Crystal record: Fr2ScAgCl6 (Fm-3m)

The starting structure is a guess, made by putting other elements into another crystal's structure, with its cell estimated from like compounds, by learned potentials and a fit to DFT's volumes.

Method
The geometry is from HSE06 (VASP, 450 eV cutoff) under symmetry constraints. Values from r2SCAN (VASP) and the machine-learned potential PET-MAD-S 1.6 follow a separate relaxation.

Computing times, on virtual CPUs of a shared Intel Xeon server
Method | k-points | One run
HSE06 (VASP) | 2×2×2 | 6.9 min on 2 CPUs
r2SCAN (VASP) | 4×4×4 | 3.6 min on 1 CPU
MS1 (VASP) | 4×4×4 | 3.8 min on 1 CPU
TPSS (VASP) | 4×4×4 | 4.1 min on 1 CPU
r2SCANh (VASP) | 2×2×2 | 2.5 min on 8 CPUs
PET-MAD-S 1.6 | n/a | under 1 s on 1 CPU
One run is the wall time to compute the 10-atom cell from scratch, at fixed geometry with those k-points, plus any analysis of its bands, orbitals and charges, which differs between methods. Semilocal runs correct the energies, forces and stresses of HSE06 (VASP) and r2SCANh (VASP) for a coarse k-mesh, and a single run's time leaves them out.

The HSE06 k-mesh is coarse, which can put its gap about 0.05 eV off.

Structure
The crystal is cubic (Fm-3m). Its primitive cell in extended XYZ format, in Å:
10
Lattice="0 5.3061 5.3061 5.3061 0 5.3061 5.3061 5.3061 0" pbc="T T T"
Cl 2.802 5.306 5.306
Cl 7.81 5.306 5.306
Cl 5.306 2.802 5.306
Cl 5.306 7.81 5.306
Cl 5.306 5.306 2.802
Cl 5.306 5.306 7.81
Sc 5.306 5.306 5.306
Ag 0 0 0
Fr 2.653 2.653 2.653
Fr 7.959 7.959 7.959

Sc has 6 Cl at 2.50 Å; Ag has 6 Cl at 2.80 Å.

Properties
Band gap (eV): HSE06 gives 4.96, r2SCAN gives 3.67
Formation energy (eV/atom): HSE06 gives −1.920, r2SCAN gives −2.066, PET-MAD-S 1.6 gives −2.104
Volume per atom (Å³): HSE06 gives 29.88, r2SCAN gives 29.15, PET-MAD-S 1.6 gives 29.04
Bulk modulus (GPa): HSE06 gives 25, r2SCAN gives 30, PET-MAD-S 1.6 gives 28
Harmonic-mean hole mass (m_e): r2SCAN gives 0.97

In HSE06 the gap is indirect; the valence edge is mainly Cl p and Ag d; the conduction edge is mainly Sc d and Ag s.

Stability
At 0 K, PBEsol in the program VASP finds no imaginary vibration at the zone centre.